Relaxed point defects in VAl38N39 (P31m)

Each is one defect in a periodic cell, named by the atoms that it adds and removes. Nearby atoms may have rearranged, and its site needn't be the most stable one. Unless it was free, the lattice is the bulk crystal's, which may come from another functional.

One N vacancy (Al114N116V3, net moment 7 μB), relaxed in r2SCAN:
233
Lattice="-8.0538 -4.6499 0 8.0538 -4.6499 0 0 0 32.7209" pbc="T T T"
Al -2.652 -7.737 0.045
Al -5.293 -6.192 0.048
Al 0.025 -6.201 0.038
Al -5.293 -3.107 0.048
Al 0.025 -3.099 0.038
Al -2.652 -1.563 0.045
N -2.662 -7.753 1.936
N -5.35 -6.196 1.936
N 0.022 -6.203 1.928
N -2.678 -4.65 1.925
N -5.35 -3.104 1.936
N 0.022 -3.097 1.928
N -2.662 -1.546 1.936
N -8.033 -4.65 1.978
N 2.707 -4.65 1.978
Al -3.548 -6.188 2.539
Al -0.896 -4.65 2.53
Al -3.548 -3.112 2.539
Al -0.876 -7.746 2.568
Al 1.805 -6.201 2.565
Al -6.243 -4.65 2.57
Al 4.502 -4.65 2.569
Al 1.805 -3.098 2.565
Al -0.876 -1.554 2.568
N -0.877 -4.65 4.443
N -0.875 -7.747 4.465
N -3.56 -6.202 4.451
N 1.808 -6.204 4.461
N -6.24 -4.65 4.465
N 4.499 -4.65 4.465
N -3.56 -3.098 4.451
N 1.808 -3.096 4.461
N -0.875 -1.553 4.465
Al 0.915 -7.751 5.084
Al -1.772 -6.196 5.074
Al 3.601 -6.202 5.076
Al -4.448 -4.65 5.075
Al 0.911 -4.65 5.073
Al 6.287 -4.65 5.083
Al -1.772 -3.104 5.074
Al 3.601 -3.098 5.076
Al 0.915 -1.549 5.084
N 0.916 -7.751 6.982
N -1.769 -6.198 6.976
N 3.601 -6.2 6.978
N -4.451 -4.65 6.978
N 0.915 -4.65 6.975
N 6.287 -4.65 6.982
N -1.769 -3.101 6.976
N 3.601 -3.099 6.978
N 0.916 -1.549 6.982
Al -2.663 -7.749 7.598
Al -5.346 -6.199 7.598
Al 0.021 -6.199 7.597
Al -8.032 -4.65 7.602
Al -2.663 -4.65 7.598
Al 2.706 -4.65 7.596
Al -5.346 -3.1 7.598
Al 0.021 -3.1 7.597
Al -2.663 -1.551 7.598
N -2.661 -7.749 9.499
N -5.346 -6.2 9.499
N 0.023 -6.2 9.499
N -8.031 -4.65 9.502
N -2.661 -4.65 9.499
N 2.707 -4.65 9.497
N -5.346 -3.1 9.499
N 0.023 -3.1 9.499
N -2.661 -1.55 9.499
Al -0.872 -7.749 10.119
Al -3.556 -6.2 10.119
Al 1.813 -6.2 10.118
Al -6.24 -4.65 10.12
Al -0.872 -4.65 10.119
Al 4.497 -4.65 10.118
Al -3.556 -3.1 10.119
Al 1.813 -3.1 10.118
Al -0.872 -1.55 10.119
N -0.87 -7.75 12.02
N -3.555 -6.2 12.02
N 1.814 -6.2 12.019
N -6.239 -4.65 12.02
N -0.87 -4.65 12.02
N 4.499 -4.65 12.019
N -3.555 -3.1 12.02
N 1.814 -3.1 12.019
N -0.87 -1.55 12.02
Al 0.92 -7.75 12.639
Al -1.765 -6.2 12.64
Al 3.604 -6.2 12.639
Al -4.449 -4.65 12.64
Al 0.92 -4.65 12.639
Al 6.289 -4.65 12.639
Al -1.765 -3.1 12.64
Al 3.604 -3.1 12.639
Al 0.92 -1.55 12.639
N 0.921 -7.75 14.54
N -1.764 -6.2 14.54
N 3.606 -6.2 14.54
N -4.448 -4.65 14.541
N 0.921 -4.65 14.54
N 6.29 -4.65 14.54
N -1.764 -3.1 14.54
N 3.606 -3.1 14.54
N 0.921 -1.55 14.54
Al -2.658 -7.75 15.16
Al -5.343 -6.2 15.16
Al 0.026 -6.2 15.16
Al -8.028 -4.65 15.16
Al -2.658 -4.65 15.16
Al 2.711 -4.65 15.16
Al -5.343 -3.1 15.16
Al 0.026 -3.1 15.16
Al -2.658 -1.55 15.16
N -2.657 -7.75 17.061
N -5.342 -6.2 17.061
N 0.028 -6.2 17.061
N -8.026 -4.65 17.061
N -2.657 -4.65 17.061
N 2.712 -4.65 17.061
N -5.342 -3.1 17.061
N 0.028 -3.1 17.061
N -2.657 -1.55 17.061
Al -0.867 -7.75 17.68
Al -3.552 -6.2 17.68
Al 1.818 -6.2 17.68
Al -6.236 -4.65 17.68
Al -0.867 -4.65 17.68
Al 4.502 -4.65 17.68
Al -3.552 -3.1 17.68
Al 1.818 -3.1 17.68
Al -0.867 -1.55 17.68
N -0.866 -7.75 19.581
N -3.55 -6.2 19.581
N 1.819 -6.2 19.581
N -6.235 -4.65 19.581
N -0.866 -4.65 19.581
N 4.503 -4.65 19.581
N -3.55 -3.1 19.581
N 1.819 -3.1 19.581
N -0.866 -1.55 19.581
Al 0.924 -7.75 20.201
Al -1.76 -6.2 20.201
Al 3.609 -6.2 20.201
Al -4.445 -4.65 20.201
Al 0.924 -4.65 20.201
Al 6.293 -4.65 20.201
Al -1.76 -3.1 20.201
Al 3.609 -3.1 20.201
Al 0.924 -1.55 20.201
N 0.926 -7.749 22.101
N -1.759 -6.2 22.101
N 3.61 -6.2 22.102
N -4.444 -4.65 22.101
N 0.925 -4.65 22.102
N 6.294 -4.65 22.102
N -1.759 -3.1 22.101
N 3.61 -3.099 22.102
N 0.926 -1.55 22.101
Al -2.654 -7.749 22.722
Al -5.338 -6.2 22.722
Al 0.031 -6.2 22.722
Al -8.023 -4.65 22.719
Al -2.654 -4.65 22.719
Al 2.715 -4.65 22.719
Al -5.338 -3.1 22.722
Al 0.031 -3.1 22.722
Al -2.654 -1.55 22.722
N -2.653 -7.749 24.613
N -5.337 -6.199 24.613
N 0.032 -6.2 24.613
N -8.021 -4.65 24.606
N -2.652 -4.65 24.607
N 2.716 -4.65 24.607
N -5.337 -3.101 24.613
N 0.032 -3.099 24.613
N -2.653 -1.551 24.613
Al 0.926 -7.753 25.22
Al -1.759 -6.197 25.221
Al 3.61 -6.198 25.22
Al -4.438 -4.65 25.22
Al 0.929 -4.65 25.22
Al 6.299 -4.65 25.218
Al -1.759 -3.103 25.221
Al 3.61 -3.102 25.22
Al 0.926 -1.547 25.22
N 0.927 -7.755 27.11
N -1.759 -6.194 27.113
N 3.608 -6.197 27.11
N -4.432 -4.65 27.113
N 0.932 -4.65 27.109
N 6.303 -4.65 27.105
N -1.759 -3.106 27.113
N 3.608 -3.103 27.11
N 0.927 -1.544 27.11
Al -2.651 -7.751 27.71
Al -5.335 -6.198 27.711
Al 0.035 -6.201 27.713
Al -8.023 -4.65 27.737
Al -2.649 -4.65 27.74
Al 2.716 -4.65 27.734
Al -5.335 -3.102 27.711
Al 0.035 -3.099 27.713
Al -2.651 -1.548 27.71
N -2.652 -7.752 29.584
N -5.331 -6.192 29.599
N 0.038 -6.204 29.591
N -8.022 -4.65 29.643
N 2.717 -4.65 29.638
N -5.331 -3.108 29.599
N 0.038 -3.095 29.591
N -2.652 -1.548 29.584
N -2.642 -4.65 29.667
Al 0.94 -7.736 30.222
Al -1.739 -6.234 30.226
Al 3.627 -6.214 30.217
Al -4.453 -4.65 30.219
Al 0.907 -4.65 30.221
Al 6.274 -4.65 30.225
Al -1.739 -3.066 30.226
Al 3.627 -3.085 30.217
Al 0.94 -1.563 30.222
N 1.003 -7.693 32.1
N -1.719 -6.278 32.095
N 3.655 -6.268 32.09
N 0.838 -4.65 32.094
N 6.206 -4.65 32.102
N -1.719 -3.022 32.095
N 3.655 -3.032 32.09
N 1.003 -1.606 32.1
V -2.829 -4.65 32.535
V -8.03 -4.65 32.699
V 2.71 -4.65 32.697
